Relaxed point defects in ScCu2Zn (P63/mmc)

Each is one defect in a periodic cell, named by the atoms that it adds and removes. Nearby atoms may have rearranged, and its site needn't be the most stable one. Unless it was free, the lattice is the bulk crystal's, which may come from another functional.

One Sc vacancy (Cu32Sc15Zn16), relaxed in r2SCAN:
63
Lattice="-6.2561 -3.612 -7.9946 2.0854 10.8359 0 4.1707 21.6718 -15.9891" pbc="T T T"
Cu -0.015 26.439 -23.306
Sc -0.052 24.046 -22.01
Cu -2.094 15.619 -20.673
Cu -0.088 19.301 -20.728
Zn 0.015 21.664 -20.003
Zn -2.075 18.008 -19.948
Cu 0.011 24.071 -19.325
Cu 2.109 27.665 -19.3
Sc -2.085 15.631 -17.991
Sc -0.001 19.281 -18.024
Sc 2.078 22.892 -17.975
Cu -2.111 13.247 -16.658
Cu -0.056 16.892 -16.687
Cu 2.077 20.469 -16.679
Cu 4.168 24.025 -16.529
Zn 2.127 25.311 -15.977
Zn 4.167 28.846 -16.023
Zn -2.047 10.852 -15.924
Cu -2.057 15.649 -15.31
Cu 0.009 19.25 -15.34
Cu 2.179 22.931 -15.268
Sc -2.086 13.241 -13.978
Sc 0.025 16.838 -14.02
Sc 2.087 20.435 -14
Cu 4.177 24.027 -13.996
Cu -4.174 4.829 -12.682
Cu -2.079 8.418 -12.669
Cu 0.097 12.068 -12.73
Cu 2.071 15.52 -12.651
Zn 2.084 18 -12.082
Zn -2.045 10.842 -12.042
Zn -0.046 14.435 -11.983
Cu 4.16 24.061 -11.465
Cu -2.139 13.233 -11.298
Cu -0.009 16.854 -11.329
Cu 2.081 20.424 -11.32
Sc -4.166 4.824 -9.999
Sc -2.079 8.427 -9.982
Sc -0.011 12.023 -10.025
Sc 2.099 15.649 -10.009
Cu -4.129 2.427 -8.685
Cu -2.064 6.012 -8.682
Cu 0 9.632 -8.679
Cu 2.094 13.25 -8.691
Zn -4.221 0.018 -7.984
Zn -4.166 7.16 -7.995
Zn 2.053 10.855 -7.987
Zn 0.021 14.453 -7.983
Zn -0.026 7.253 -7.916
Cu -2.168 8.477 -7.281
Cu -0.038 12.045 -7.329
Cu 2.098 15.657 -7.321
Sc -2.086 5.985 -5.995
Sc -0.003 9.635 -6.001
Sc 2.086 13.249 -6
Cu -2.094 1.212 -4.682
Cu 0.013 4.819 -4.599
Zn -2.081 3.606 -4.015
Zn -0.038 7.256 -4.05
Zn 2.083 10.852 -4.01
Cu 0.009 9.648 -3.323
Cu 2.095 13.265 -3.301
Sc -0.004 4.803 -1.848

One Cu vacancy (Cu31Sc16Zn16), relaxed in r2SCAN:
63
Lattice="-6.2561 -3.612 -7.9946 2.0854 10.8359 0 4.1707 21.6718 -15.9891" pbc="T T T"
Sc 0.012 24.073 -22
Cu -2.078 15.635 -20.674
Cu 0.064 19.228 -20.686
Zn -0.019 21.661 -20.052
Zn -2.079 18.084 -20.039
Zn 2.077 25.288 -19.942
Cu -0.02 24.054 -19.312
Cu 2.081 27.72 -19.318
Sc -2.083 15.664 -17.997
Sc -0.053 19.308 -18.019
Sc 2.073 22.869 -17.969
Cu -2.11 13.252 -16.679
Cu 0.003 16.871 -16.687
Cu 2.08 20.442 -16.679
Cu 4.163 24.075 -16.598
Zn -0.008 14.455 -15.991
Zn -2.08 18.055 -16.027
Zn 0.029 21.689 -15.985
Zn 4.178 28.876 -15.989
Cu -2.089 15.655 -15.32
Cu 0.006 19.268 -15.322
Cu 2.113 22.892 -15.29
Cu 4.172 26.468 -15.305
Sc -2.098 13.247 -13.994
Sc -0.017 16.866 -14.004
Sc 2.082 20.455 -13.994
Sc 4.177 24.084 -13.84
Cu -4.181 4.831 -12.68
Cu -2.091 8.426 -12.667
Cu -0.048 12.012 -12.681
Cu 2.087 15.725 -12.692
Zn -2.108 10.823 -11.953
Zn 0.024 14.441 -12.045
Zn 2.087 18.104 -11.971
Zn -4.172 7.215 -11.948
Cu -2.038 13.235 -11.313
Cu 0.023 16.837 -11.323
Cu 2.101 20.513 -11.313
Sc -4.159 4.812 -10.002
Sc -2.085 8.439 -9.989
Sc 0.082 12.087 -10.016
Sc 2.097 15.584 -10.024
Cu -4.152 2.397 -8.688
Cu -2.071 6.015 -8.692
Cu 0 9.654 -8.688
Cu 2.099 13.252 -8.553
Zn -4.169 7.213 -7.996
Zn -0.013 7.24 -7.995
Zn -2.083 10.837 -8.004
Zn -0.001 14.454 -8.033
Cu -4.17 4.811 -7.325
Cu -2.102 8.439 -7.31
Cu 0.004 12.042 -7.322
Cu 2.092 15.656 -7.327
Sc -2.085 6 -6.01
Sc 0 9.646 -6.011
Sc 2.084 13.243 -5.949
Cu -2.066 1.215 -4.662
Cu -0.005 4.812 -4.672
Zn 0.039 7.203 -3.977
Cu -0.032 9.628 -3.323
Cu 2.071 13.236 -3.282
Sc 0.01 4.811 -1.995

One Zn vacancy (Cu32Sc16Zn15), relaxed in r2SCAN:
63
Lattice="-6.2561 -3.612 -7.9946 2.0854 10.8359 0 4.1707 21.6718 -15.9891" pbc="T T T"
Cu 0.007 26.553 -23.321
Sc -0.005 24.124 -21.996
Cu -2.083 15.668 -20.663
Cu -0.007 19.26 -20.651
Zn -2.076 18.065 -19.952
Zn -0.003 21.677 -19.986
Cu -0.013 24.083 -19.316
Cu 2.097 27.692 -19.292
Sc -2.074 15.652 -17.985
Sc 0.041 19.288 -17.971
Sc 2.083 22.886 -18.006
Cu -2.111 13.25 -16.683
Cu 0.014 16.857 -16.664
Cu 2.153 20.507 -16.665
Zn 0.031 21.669 -15.998
Zn 2.092 25.273 -15.989
Zn 4.184 28.924 -15.998
Cu -2.094 15.64 -15.314
Cu -0.007 19.26 -15.295
Cu 2.145 22.849 -15.327
Cu 4.178 26.513 -15.295
Sc -2.049 13.218 -14.002
Sc -0.006 16.846 -13.994
Sc 2.084 20.467 -13.986
Sc 4.163 24.087 -13.972
Cu -4.176 4.806 -12.687
Cu -2.088 8.426 -12.67
Cu 0.015 12.034 -12.669
Cu 2.089 15.665 -12.662
Zn -2.081 10.829 -11.992
Zn 0 14.448 -11.992
Zn 2.081 18.067 -11.992
Cu -2.089 13.231 -11.321
Cu -0.015 16.862 -11.315
Cu 2.088 20.469 -11.314
Cu 4.176 24.09 -11.297
Sc -4.163 4.809 -10.012
Sc -2.084 8.429 -9.998
Sc 0.006 12.05 -9.99
Sc 2.049 15.678 -9.982
Cu -4.178 2.382 -8.689
Cu -2.145 6.047 -8.657
Cu 0.007 9.636 -8.689
Cu 2.094 13.256 -8.669
Zn -4.184 -0.028 -7.986
Zn -2.092 3.623 -7.995
Zn -0.031 7.227 -7.986
Zn 2.085 10.836 -7.995
Cu -2.153 8.389 -7.319
Cu -0.014 12.039 -7.32
Cu 2.111 15.645 -7.3
Sc -2.083 6.01 -5.978
Sc -0.041 9.608 -6.013
Sc 2.074 13.244 -5.999
Cu -2.097 1.204 -4.692
Cu 0.013 4.813 -4.668
Zn -2.085 3.612 -3.997
Zn 0.003 7.219 -3.997
Zn 2.076 10.83 -4.032
Cu 0.007 9.636 -3.333
Cu 2.083 13.228 -3.32
Sc 0.005 4.772 -1.987
Cu -0.007 2.343 -0.662
